Relaxed structures from a DFT study of these cases:
- a single Ti adatom on bare α-Al2O3(0001)
- a 2-atom Ti cluster on bare α-Al2O3(0001)
- a 3-atom Ti cluster on bare α-Al2O3(0001)
- a 4-atom Ti cluster on bare α-Al2O3(0001)
- a 5-atom Ti cluster on bare α-Al2O3(0001)
- a 6-atom Ti cluster on bare α-Al2O3(0001)

They can include metastable forms and reference structures, such as a clean host or a free molecule. Learned potentials proposed many of the starting structures, and made any amorphous part.

A slab (Al56O84Ti2, net moment 2 μB), relaxed in rev-vdW-DF2 with the first 35 atoms held:
142
Lattice="12.5758 0 0 -6.2879 10.891 0 0 0 25.3" pbc="T T F"
Al 0.001 0 2
Al 8.085 1.556 2
Al 3.594 3.112 2
Al -0.897 4.668 2
Al 7.187 6.224 2
Al 2.696 7.78 2
Al -1.796 9.336 2
O 11.002 0.59 2.137
O 1.299 1.069 2.137
O 3.871 1.453 2.137
O 6.511 2.146 2.137
O 9.383 2.625 2.137
O -0.621 3.009 2.137
O 2.019 3.702 2.137
O 4.892 4.181 2.137
O 7.464 4.565 2.137
O -2.472 5.258 2.137
O 0.401 5.737 2.137
O 2.972 6.121 2.137
O 5.612 6.814 2.137
O -4.091 7.293 2.137
O -1.519 7.677 2.137
O 1.121 8.369 2.137
O 3.994 8.848 2.137
O 6.565 9.233 2.137
O -3.37 9.925 2.137
O -0.498 10.404 2.137
O 2.074 10.789 2.137
Al 5.39 1.038 3.002
Al 0.899 2.593 3.002
Al 8.984 4.149 3.002
Al 4.492 5.705 3.002
Al 0.001 7.261 3.002
Al -4.49 8.817 3.002
Al 3.594 10.373 3.002
Al 2.695 0.517 3.309
Al 10.782 2.066 3.302
Al 6.283 3.632 3.307
Al 1.806 5.19 3.293
Al -2.696 6.752 3.297
Al 5.392 8.3 3.308
Al 0.896 9.85 3.305
O 4.274 0.058 4.31
O 6.782 0.545 4.303
O 9.586 0.964 4.335
O -0.22 1.619 4.303
O 2.303 2.11 4.296
O 5.112 2.484 4.299
O 7.877 3.163 4.323
O 10.377 3.669 4.291
O 0.622 4.041 4.27
O 3.388 4.732 4.29
O 5.913 5.221 4.316
O 8.689 5.599 4.304
O -1.129 6.284 4.285
O 1.402 6.793 4.287
O 4.216 7.163 4.294
O 6.971 7.85 4.294
O -3.092 8.337 4.297
O -0.291 8.713 4.308
O 2.479 9.416 4.302
O 4.991 9.909 4.306
O -4.776 10.267 4.298
Al -0.876 4.659 5.108
Al 8.038 1.528 5.217
Al 3.604 3.109 5.193
Al 7.188 6.257 5.222
Al 2.705 7.793 5.185
Al -1.812 9.33 5.22
Al -6.28 10.887 5.219
Al 8.974 4.158 5.547
Al 5.375 1.021 5.639
Al 0.906 2.562 5.637
Al 4.519 5.699 5.639
Al -0.003 7.298 5.632
Al -4.494 8.828 5.629
Al 3.604 10.39 5.638
O 0.223 5.63 6.42
O 8.385 0.137 6.546
O 11.178 0.506 6.544
O 1.117 0.945 6.496
O 3.869 1.653 6.518
O 6.686 2.022 6.522
O -0.616 3.236 6.481
O 2.196 3.603 6.463
O 4.693 4.068 6.519
O -2.331 5.143 6.519
O 2.976 6.343 6.458
O 5.817 6.701 6.502
O 8.3 7.205 6.516
O -1.53 7.872 6.51
O 1.316 8.258 6.516
O 3.818 8.761 6.515
O 6.569 9.438 6.528
O -3.197 9.808 6.537
O -0.673 10.288 6.538
O 7.513 4.732 6.577
O 9.242 2.679 6.685
Al 1.818 5.201 7.315
Al 2.683 0.531 7.546
Al -2.709 6.763 7.534
Al 5.39 8.29 7.534
Al 10.864 2.075 7.596
Al 6.233 3.625 7.583
Al -0.863 4.698 7.615
Al 0.886 9.807 7.568
Al 0.024 0.037 7.839
Al 3.544 3.106 7.804
Al 2.702 7.764 7.793
Al -1.769 9.305 7.837
Al 8.065 1.539 7.866
Al 7.152 6.215 7.859
Al 8.966 4.1 8.256
O 2.414 2.022 8.649
O 0.623 4.268 8.632
O 8.726 5.772 8.64
O -1.232 6.159 8.647
O 4.213 7.325 8.64
O 6.949 0.418 8.722
O 9.626 1.16 8.722
O -0.327 1.587 8.701
O 5.059 2.691 8.712
O 7.651 3.075 8.697
O -1.952 3.668 8.744
O 3.131 4.674 8.65
O 5.985 5.126 8.685
O 1.548 6.616 8.662
O 6.783 7.748 8.714
O -2.902 8.203 8.72
O -0.26 8.835 8.701
O 2.306 9.283 8.701
O 5.183 9.793 8.696
O -4.759 10.476 8.713
O -2.2 10.839 8.703
Al 5.373 1.033 8.901
Al -4.483 8.813 8.861
Al 3.602 10.374 8.869
Al 4.456 5.716 9.247
Al 0.945 2.588 9.428
Al -0.008 7.249 9.391
Ti -0.798 4.768 10.245
Ti 1.662 5.209 10.203

A slab (Al56O84Ti2, net moment 2 μB), relaxed in PBEsol with the first 35 atoms held:
142
Lattice="12.5758 0 0 -6.2879 10.891 0 0 0 25.3" pbc="T T F"
Al 0.001 0 2
Al 8.085 1.556 2
Al 3.594 3.112 2
Al -0.897 4.668 2
Al 7.187 6.224 2
Al 2.696 7.78 2
Al -1.796 9.336 2
O 11.002 0.59 2.137
O 1.299 1.069 2.137
O 3.871 1.453 2.137
O 6.511 2.146 2.137
O 9.383 2.625 2.137
O -0.621 3.009 2.137
O 2.019 3.702 2.137
O 4.892 4.181 2.137
O 7.464 4.565 2.137
O -2.472 5.258 2.137
O 0.401 5.737 2.137
O 2.972 6.121 2.137
O 5.612 6.814 2.137
O -4.091 7.293 2.137
O -1.519 7.677 2.137
O 1.121 8.369 2.137
O 3.994 8.848 2.137
O 6.565 9.233 2.137
O -3.37 9.925 2.137
O -0.498 10.404 2.137
O 2.074 10.789 2.137
Al 5.39 1.038 3.002
Al 0.899 2.593 3.002
Al 8.984 4.149 3.002
Al 4.492 5.705 3.002
Al 0.001 7.261 3.002
Al -4.49 8.817 3.002
Al 3.594 10.373 3.002
Al 2.698 0.523 3.297
Al 10.783 2.078 3.295
Al 6.286 3.631 3.3
Al 1.798 5.179 3.298
Al -2.698 6.741 3.296
Al 5.396 8.293 3.296
Al 0.895 9.86 3.289
O 4.276 0.072 4.276
O 6.805 0.556 4.288
O 9.592 0.929 4.282
O -0.228 1.608 4.305
O 2.285 2.123 4.284
O 5.105 2.496 4.289
O 7.869 3.185 4.28
O 10.381 3.667 4.285
O 0.601 4.053 4.299
O 3.376 4.741 4.295
O 5.89 5.235 4.293
O 8.698 5.603 4.291
O -1.114 6.283 4.297
O 1.4 6.78 4.291
O 4.209 7.175 4.308
O 6.979 7.841 4.291
O -3.069 8.328 4.305
O -0.288 8.702 4.287
O 2.481 9.381 4.299
O 4.997 9.894 4.297
O -4.766 10.263 4.287
Al 8.08 1.583 5.184
Al 3.584 3.115 5.201
Al -0.92 4.653 5.205
Al 7.191 6.221 5.198
Al 2.693 7.756 5.206
Al -1.794 9.366 5.185
Al -6.259 10.877 5.204
Al -0.005 7.246 5.537
Al 3.6 10.377 5.514
Al 5.38 1.062 5.636
Al 0.897 2.596 5.614
Al 8.971 4.153 5.613
Al 4.504 5.699 5.617
Al -4.475 8.805 5.613
O -0.685 10.286 6.428
O 8.416 0.065 6.495
O 11.116 0.44 6.547
O 1.102 0.964 6.497
O 3.848 1.68 6.454
O 6.718 2.032 6.47
O 9.196 2.528 6.481
O -0.622 3.221 6.503
O 2.185 3.603 6.498
O 4.711 4.085 6.509
O 7.462 4.769 6.504
O -2.302 5.139 6.495
O 0.218 5.686 6.538
O 2.995 6.355 6.498
O 5.79 6.713 6.509
O 8.316 7.187 6.505
O 1.263 8.242 6.511
O 6.589 9.434 6.489
O -3.173 9.797 6.484
O -1.415 7.846 6.601
O 3.787 8.835 6.589
Al 0.86 9.886 7.374
Al 2.732 0.533 7.512
Al 10.758 2.087 7.531
Al 6.269 3.589 7.542
Al 1.813 5.17 7.532
Al -2.708 6.726 7.544
Al 5.432 8.289 7.549
Al 8.057 1.575 7.793
Al 3.628 3.074 7.809
Al -0.916 4.654 7.816
Al 7.186 6.201 7.791
Al 2.694 7.765 7.844
Al -1.798 9.402 7.819
Al -6.253 10.883 7.816
Al 3.633 10.369 8.211
Al -0.046 7.253 8.301
O 4.124 0.04 8.591
O 6.901 0.432 8.555
O 9.583 1.117 8.612
O -0.407 1.524 8.648
O 5.133 2.627 8.649
O 1.542 6.675 8.633
O 5.187 9.768 8.636
O 2.469 2 8.661
O 7.677 3.076 8.678
O -2.029 3.546 8.684
O 0.618 4.253 8.661
O 3.193 4.618 8.667
O 6.074 5.097 8.675
O 8.697 5.807 8.684
O -1.323 6.176 8.658
O 4.223 7.354 8.678
O 6.809 7.73 8.678
O -2.892 8.237 8.661
O -0.234 8.952 8.664
O 2.278 9.351 8.672
O -4.736 10.476 8.666
Al 0.896 2.593 8.812
Al 4.497 5.686 8.824
Al -4.472 8.813 8.839
Al 8.973 4.146 8.856
Al 5.362 1.029 9.392
Ti 0.874 10.088 10.232
Ti -0.096 10.856 11.828

A slab (Al56O84Ti2, net moment 2 μB), relaxed in rev-vdW-DF2 with the first 35 atoms held:
142
Lattice="12.5758 0 0 -6.2879 10.891 0 0 0 25.3" pbc="T T F"
Al 0.001 0 2
Al 8.085 1.556 2
Al 3.594 3.112 2
Al -0.897 4.668 2
Al 7.187 6.224 2
Al 2.696 7.78 2
Al -1.796 9.336 2
O 11.002 0.59 2.137
O 1.299 1.069 2.137
O 3.871 1.453 2.137
O 6.511 2.146 2.137
O 9.383 2.625 2.137
O -0.621 3.009 2.137
O 2.019 3.702 2.137
O 4.892 4.181 2.137
O 7.464 4.565 2.137
O -2.472 5.258 2.137
O 0.401 5.737 2.137
O 2.972 6.121 2.137
O 5.612 6.814 2.137
O -4.091 7.293 2.137
O -1.519 7.677 2.137
O 1.121 8.369 2.137
O 3.994 8.848 2.137
O 6.565 9.233 2.137
O -3.37 9.925 2.137
O -0.498 10.404 2.137
O 2.074 10.789 2.137
Al 5.39 1.038 3.002
Al 0.899 2.593 3.002
Al 8.984 4.149 3.002
Al 4.492 5.705 3.002
Al 0.001 7.261 3.002
Al -4.49 8.817 3.002
Al 3.594 10.373 3.002
Al 2.697 0.522 3.302
Al 10.785 2.081 3.304
Al 6.286 3.633 3.307
Al 1.794 5.182 3.306
Al -2.693 6.74 3.305
Al 5.395 8.293 3.303
Al 0.893 9.856 3.293
O 4.274 0.07 4.281
O 6.811 0.565 4.299
O 9.595 0.937 4.297
O -0.23 1.604 4.318
O 2.291 2.117 4.298
O 5.105 2.498 4.305
O 7.867 3.189 4.295
O 10.384 3.672 4.304
O 0.607 4.036 4.297
O 3.378 4.738 4.313
O 5.89 5.233 4.31
O 8.697 5.606 4.309
O -1.117 6.282 4.303
O 1.399 6.769 4.29
O 4.206 7.178 4.324
O 6.969 7.839 4.304
O -3.093 8.334 4.289
O -0.28 8.709 4.282
O 2.493 9.392 4.296
O 5.001 9.897 4.308
O -4.774 10.267 4.293
Al 8.085 1.593 5.195
Al 3.579 3.114 5.218
Al -0.894 4.66 5.216
Al 7.188 6.224 5.216
Al 2.67 7.753 5.193
Al -1.798 9.335 5.163
Al -6.256 10.879 5.218
Al 3.607 10.376 5.518
Al 5.378 1.065 5.632
Al 0.894 2.599 5.631
Al 8.988 4.168 5.632
Al 4.498 5.7 5.64
Al -0.018 7.236 5.639
Al -4.482 8.806 5.621
O -0.68 10.302 6.423
O 8.416 0.071 6.516
O 1.101 0.965 6.521
O 3.857 1.677 6.485
O 6.713 2.024 6.514
O 9.198 2.539 6.51
O -0.619 3.211 6.529
O 2.186 3.598 6.533
O 4.717 4.08 6.545
O 7.471 4.768 6.538
O -2.292 5.16 6.534
O 0.222 5.619 6.499
O 2.984 6.352 6.527
O 5.787 6.712 6.536
O 8.315 7.2 6.538
O -1.519 7.902 6.493
O 1.322 8.257 6.451
O 6.586 9.436 6.513
O -3.196 9.817 6.491
O 11.107 0.443 6.581
O 3.801 8.862 6.628
Al 0.867 9.839 7.295
Al 2.725 0.524 7.51
Al 10.774 2.11 7.559
Al 6.274 3.592 7.572
Al 1.778 5.198 7.553
Al -2.649 6.759 7.55
Al 5.424 8.29 7.576
Al -1.784 9.356 7.746
Al 8.07 1.574 7.816
Al 3.623 3.082 7.838
Al -0.882 4.72 7.834
Al 7.202 6.206 7.818
Al 2.648 7.75 7.843
Al -6.25 10.885 7.849
Al 3.651 10.366 8.189
O 6.923 0.417 8.633
O 9.591 1.111 8.639
O -0.201 8.922 8.553
O -2.164 10.876 8.59
O -0.396 1.529 8.686
O 2.477 1.991 8.698
O 5.131 2.603 8.711
O 7.691 3.075 8.721
O -2.006 3.583 8.707
O 0.622 4.263 8.714
O 3.193 4.627 8.699
O 6.073 5.102 8.71
O 8.725 5.826 8.711
O -1.252 6.251 8.691
O 1.502 6.696 8.687
O 4.199 7.36 8.696
O 6.811 7.73 8.713
O -2.86 8.257 8.714
O 2.284 9.35 8.68
O 5.192 9.773 8.676
O -4.731 10.472 8.697
Al 0.904 2.601 8.858
Al 8.988 4.161 8.88
Al 4.493 5.699 8.88
Al -4.461 8.808 8.857
Al 5.35 0.968 9.338
Al -0.019 7.296 9.358
Ti 0.834 9.875 10.11
Ti -0.767 9.546 11.42

A slab (Al56O84Ti3, net moment 6 μB), relaxed in r2SCAN+rVV10 with the first 35 atoms held:
143
Lattice="12.5758 0 0 -6.2879 10.891 0 0 0 25.3" pbc="T T F"
Al 0.001 0 2
Al 8.085 1.556 2
Al 3.594 3.112 2
Al -0.897 4.668 2
Al 7.187 6.224 2
Al 2.696 7.78 2
Al -1.796 9.336 2
O 11.002 0.59 2.137
O 1.299 1.069 2.137
O 3.871 1.453 2.137
O 6.511 2.146 2.137
O 9.383 2.625 2.137
O -0.621 3.009 2.137
O 2.019 3.702 2.137
O 4.892 4.181 2.137
O 7.464 4.565 2.137
O -2.472 5.258 2.137
O 0.401 5.737 2.137
O 2.972 6.121 2.137
O 5.612 6.814 2.137
O -4.091 7.293 2.137
O -1.519 7.677 2.137
O 1.121 8.369 2.137
O 3.994 8.848 2.137
O 6.565 9.233 2.137
O -3.37 9.925 2.137
O -0.498 10.404 2.137
O 2.074 10.789 2.137
Al 5.39 1.038 3.002
Al 0.899 2.593 3.002
Al 8.984 4.149 3.002
Al 4.492 5.705 3.002
Al 0.001 7.261 3.002
Al -4.49 8.817 3.002
Al 3.594 10.373 3.002
Al 2.7 0.52 3.286
Al 10.779 2.071 3.276
Al 6.284 3.626 3.284
Al 1.796 5.184 3.288
Al -2.69 6.748 3.29
Al 5.394 8.3 3.275
Al 0.894 9.856 3.291
O 4.984 9.893 4.249
O 4.282 0.067 4.284
O 6.781 0.562 4.276
O 9.579 0.947 4.287
O -0.22 1.626 4.254
O 2.301 2.118 4.275
O 5.099 2.507 4.295
O 7.872 3.173 4.279
O 10.386 3.685 4.286
O 0.619 4.046 4.277
O 3.392 4.731 4.282
O 5.913 5.23 4.288
O 8.703 5.596 4.285
O -1.122 6.269 4.313
O 1.413 6.772 4.312
O 4.194 7.15 4.282
O 6.968 7.831 4.275
O -3.084 8.338 4.29
O -0.288 8.7 4.297
O 2.471 9.404 4.285
O -4.769 10.263 4.251
Al 0.006 0.001 5.083
Al 8.049 1.547 5.188
Al 3.578 3.105 5.206
Al -0.864 4.647 5.192
Al 7.213 6.237 5.194
Al 2.69 7.8 5.192
Al -1.794 9.346 5.205
Al 8.983 4.146 5.508
Al 4.498 5.693 5.502
Al 5.377 1.039 5.612
Al 0.921 2.593 5.621
Al -0.012 7.256 5.624
Al -4.462 8.822 5.618
Al 3.565 10.381 5.603
O 11.187 0.474 6.401
O 1.109 0.946 6.412
O -0.628 3.211 6.445
O 2.21 3.605 6.449
O 3.81 8.744 6.44
O 6.549 9.447 6.381
O 8.359 0.138 6.478
O 3.874 1.682 6.49
O 6.682 2.038 6.477
O 9.214 2.573 6.499
O 4.719 4.163 6.537
O 7.538 4.741 6.52
O 0.193 5.619 6.505
O 5.754 6.684 6.477
O 8.272 7.19 6.472
O -1.53 7.876 6.515
O 1.318 8.244 6.497
O -3.19 9.84 6.473
O -0.68 10.311 6.501
O -2.393 5.066 6.624
O 3.09 6.291 6.6
Al 10.808 2.028 7.34
Al 5.402 8.337 7.318
Al 2.656 0.535 7.515
Al 6.289 3.616 7.549
Al 0.914 9.867 7.525
Al 1.766 5.121 7.57
Al -2.731 6.809 7.587
Al -6.271 10.882 7.578
Al 8.095 1.531 7.795
Al 3.523 3.08 7.825
Al -0.858 4.63 7.826
Al 7.199 6.271 7.815
Al 2.699 7.841 7.819
Al -1.845 9.348 7.799
Al 8.996 4.196 8.168
Al 4.445 5.686 8.158
O 9.661 1.105 8.609
O -0.397 1.479 8.571
O 2.376 2 8.607
O 5.095 2.685 8.634
O 7.735 3.093 8.588
O 0.624 4.151 8.643
O 3.184 4.631 8.632
O 6.032 5.16 8.575
O 8.698 5.821 8.644
O 1.57 6.689 8.637
O 4.277 7.382 8.629
O 6.772 7.842 8.569
O -0.288 8.922 8.64
O 2.357 9.377 8.628
O 5.179 9.802 8.577
O -4.845 10.468 8.601
O 6.957 0.459 8.663
O 10.541 3.492 8.654
O -1.291 6.183 8.655
O -3.005 8.289 8.66
O -2.224 10.879 8.652
Al 5.375 1.036 8.836
Al -0.007 7.267 8.841
Al 0.913 2.567 9.419
Al -4.509 8.873 9.381
Al 3.603 10.371 9.396
Ti 10.856 2.021 10.179
Ti 5.514 8.351 10.165
Ti 6.259 10.855 10.28

A slab (Al56O84Ti3, net moment 6 μB), relaxed in r2SCAN+rVV10 with the first 35 atoms held:
143
Lattice="12.5758 0 0 -6.2879 10.891 0 0 0 25.3" pbc="T T F"
Al 0.001 0 2
Al 8.085 1.556 2
Al 3.594 3.112 2
Al -0.897 4.668 2
Al 7.187 6.224 2
Al 2.696 7.78 2
Al -1.796 9.336 2
O 11.002 0.59 2.137
O 1.299 1.069 2.137
O 3.871 1.453 2.137
O 6.511 2.146 2.137
O 9.383 2.625 2.137
O -0.621 3.009 2.137
O 2.019 3.702 2.137
O 4.892 4.181 2.137
O 7.464 4.565 2.137
O -2.472 5.258 2.137
O 0.401 5.737 2.137
O 2.972 6.121 2.137
O 5.612 6.814 2.137
O -4.091 7.293 2.137
O -1.519 7.677 2.137
O 1.121 8.369 2.137
O 3.994 8.848 2.137
O 6.565 9.233 2.137
O -3.37 9.925 2.137
O -0.498 10.404 2.137
O 2.074 10.789 2.137
Al 5.39 1.038 3.002
Al 0.899 2.593 3.002
Al 8.984 4.149 3.002
Al 4.492 5.705 3.002
Al 0.001 7.261 3.002
Al -4.49 8.817 3.002
Al 3.594 10.373 3.002
Al 2.695 0.516 3.291
Al 10.786 2.076 3.277
Al 6.286 3.627 3.271
Al 1.792 5.187 3.285
Al -2.689 6.744 3.289
Al 5.391 8.304 3.287
Al 0.897 9.849 3.282
O 4.272 0.058 4.296
O 6.779 0.555 4.254
O 9.599 0.934 4.257
O -0.212 1.618 4.279
O 2.294 2.107 4.278
O 5.091 2.5 4.285
O 7.864 3.185 4.253
O 10.385 3.68 4.275
O 0.617 4.048 4.276
O 3.383 4.728 4.271
O 5.896 5.242 4.282
O 8.702 5.605 4.286
O -1.105 6.29 4.28
O 1.422 6.782 4.302
O 4.202 7.153 4.286
O 6.957 7.829 4.311
O -3.095 8.335 4.3
O -0.284 8.706 4.287
O 2.48 9.399 4.278
O 4.998 9.894 4.282
O -4.779 10.259 4.29
Al 8.078 1.551 5.072
Al 0.005 0.001 5.181
Al 3.566 3.1 5.176
Al -0.885 4.678 5.171
Al 7.207 6.216 5.19
Al 2.7 7.803 5.206
Al -1.79 9.322 5.203
Al 4.482 5.711 5.491
Al 5.36 1.016 5.614
Al 0.907 2.587 5.616
Al 9.004 4.174 5.596
Al 0.01 7.26 5.605
Al -4.494 8.82 5.615
Al 3.594 10.358 5.611
O 8.35 0.121 6.422
O 11.176 0.5 6.444
O 6.694 2.05 6.391
O 9.184 2.525 6.404
O -0.632 3.227 6.439
O 7.465 4.771 6.448
O 1.096 0.968 6.5
O 3.866 1.691 6.483
O 2.207 3.592 6.453
O 4.715 4.144 6.48
O -2.277 5.142 6.482
O 0.226 5.636 6.487
O 3.059 6.28 6.548
O 8.278 7.176 6.503
O -1.5 7.876 6.507
O 1.314 8.252 6.497
O 3.807 8.74 6.457
O 6.563 9.436 6.505
O -3.198 9.819 6.514
O -0.667 10.298 6.48
O 5.703 6.624 6.601
Al 10.766 2.093 7.282
Al 6.292 3.609 7.294
Al 2.701 0.54 7.539
Al 1.783 5.155 7.524
Al -2.689 6.713 7.52
Al 0.922 9.872 7.501
Al 8.069 1.551 7.561
Al 5.358 8.361 7.561
Al 12.551 0.021 7.775
Al 3.554 3.084 7.778
Al -0.906 4.644 7.762
Al 7.23 6.194 7.82
Al 2.702 7.849 7.829
Al -1.78 9.381 7.796
Al 4.481 5.752 8.12
O 4.15 0.032 8.643
O 6.993 0.526 8.616
O 9.565 1.178 8.575
O -0.455 1.586 8.634
O 5.166 2.675 8.556
O 7.69 3.052 8.598
O 10.499 3.502 8.616
O 0.61 4.2 8.604
O 3.239 4.639 8.589
O 6.039 5.05 8.63
O 8.729 5.713 8.639
O 1.57 6.684 8.623
O 4.221 7.375 8.63
O 6.802 7.742 8.646
O -2.912 8.232 8.639
O -0.255 8.938 8.65
O 2.339 9.397 8.618
O 5.104 9.854 8.624
O 2.427 2.022 8.659
O -1.29 6.165 8.652
O -4.788 10.492 8.659
Al -0.006 7.265 8.78
Al -4.488 8.831 8.799
Al 0.897 2.608 9.199
Al 5.409 1.041 9.324
Al 3.591 10.395 9.337
Al 8.982 4.145 9.379
Ti 10.695 2.064 10.138
Ti 6.246 3.506 10.127
Ti 8.016 1.597 10.238

A slab (Al56O84Ti3, net moment 4 μB), relaxed in r2SCAN+rVV10 with the first 35 atoms held:
143
Lattice="12.5758 0 0 -6.2879 10.891 0 0 0 25.3" pbc="T T F"
Al 0.001 0 2
Al 8.085 1.556 2
Al 3.594 3.112 2
Al -0.897 4.668 2
Al 7.187 6.224 2
Al 2.696 7.78 2
Al -1.796 9.336 2
O 11.002 0.59 2.137
O 1.299 1.069 2.137
O 3.871 1.453 2.137
O 6.511 2.146 2.137
O 9.383 2.625 2.137
O -0.621 3.009 2.137
O 2.019 3.702 2.137
O 4.892 4.181 2.137
O 7.464 4.565 2.137
O -2.472 5.258 2.137
O 0.401 5.737 2.137
O 2.972 6.121 2.137
O 5.612 6.814 2.137
O -4.091 7.293 2.137
O -1.519 7.677 2.137
O 1.121 8.369 2.137
O 3.994 8.848 2.137
O 6.565 9.233 2.137
O -3.37 9.925 2.137
O -0.498 10.404 2.137
O 2.074 10.789 2.137
Al 5.39 1.038 3.002
Al 0.899 2.593 3.002
Al 8.984 4.149 3.002
Al 4.492 5.705 3.002
Al 0.001 7.261 3.002
Al -4.49 8.817 3.002
Al 3.594 10.373 3.002
Al 2.697 0.53 3.273
Al 10.778 2.081 3.287
Al 6.288 3.626 3.285
Al 1.797 5.183 3.291
Al -2.693 6.733 3.283
Al 5.383 8.296 3.285
Al 0.907 9.858 3.284
O 4.269 0.047 4.267
O 6.796 0.559 4.281
O 9.597 0.928 4.284
O -0.224 1.629 4.268
O 2.295 2.116 4.264
O 5.105 2.487 4.268
O 7.876 3.188 4.279
O 10.376 3.689 4.275
O 0.608 4.056 4.285
O 3.38 4.734 4.276
O 5.886 5.22 4.277
O 8.686 5.631 4.305
O -1.112 6.29 4.289
O 1.404 6.788 4.294
O 4.211 7.157 4.283
O 6.981 7.83 4.3
O -3.085 8.341 4.28
O -0.273 8.704 4.271
O 2.484 9.389 4.294
O 5.012 9.883 4.299
O -4.791 10.256 4.277
Al -1.761 9.331 5.117
Al -0.012 0.04 5.167
Al 8.096 1.57 5.188
Al 3.59 3.113 5.165
Al -0.909 4.666 5.197
Al 7.145 6.19 5.189
Al 2.71 7.768 5.19
Al -4.498 8.813 5.493
Al 5.42 1.055 5.607
Al 0.889 2.625 5.625
Al 8.988 4.154 5.605
Al 4.478 5.69 5.607
Al 0.015 7.242 5.588
Al 3.589 10.368 5.606
O 1.104 0.947 6.41
O 3.875 1.654 6.406
O 6.715 2.054 6.445
O -0.699 10.288 6.441
O 8.367 0.101 6.484
O 11.196 0.46 6.469
O 9.21 2.535 6.485
O -0.639 3.238 6.45
O 2.22 3.585 6.458
O 4.716 4.071 6.471
O 7.484 4.81 6.494
O -2.304 5.163 6.49
O 0.221 5.648 6.509
O 2.975 6.326 6.485
O 5.792 6.692 6.475
O -1.503 7.884 6.483
O 1.253 8.256 6.539
O 3.807 8.743 6.494
O -3.244 9.799 6.479
O 8.335 7.334 6.612
O 6.673 9.389 6.588
Al 2.687 0.578 7.282
Al 10.803 2.091 7.507
Al 6.262 3.584 7.503
Al 1.8 5.122 7.526
Al -2.657 6.714 7.525
Al 5.368 8.275 7.54
Al 0.888 9.908 7.517
Al -1.781 9.362 7.637
Al -0.016 0.063 7.791
Al 8.055 1.557 7.776
Al 3.606 3.078 7.76
Al -0.85 4.623 7.802
Al 7.154 6.192 7.818
Al 2.688 7.768 7.775
Al -4.529 8.758 8.128
O 2.434 1.95 8.532
O 6.886 0.479 8.591
O 9.596 1.141 8.626
O -0.352 1.589 8.584
O 5.115 2.61 8.576
O 7.683 3.09 8.634
O -2.022 3.568 8.648
O 0.652 4.173 8.627
O 3.206 4.594 8.639
O 8.713 5.815 8.646
O -1.277 6.193 8.64
O 6.767 7.732 8.631
O 2.279 9.305 8.645
O 5.156 9.803 8.627
O -4.734 10.447 8.608
O -2.199 10.877 8.582
O 6.04 5.083 8.652
O 1.597 6.647 8.651
Al 0.032 7.262 8.68
O 4.198 7.341 8.653
O -2.903 8.33 8.663
O -0.35 8.936 8.691
Al 8.983 4.151 8.805
Al 3.578 10.379 8.833
Al 4.474 5.682 8.854
Al 5.405 1.069 9.365
Al 0.892 2.594 9.396
Ti 2.544 0.574 10.092
Ti -1.988 9.594 10.347
Ti 4.124 0.445 11.936
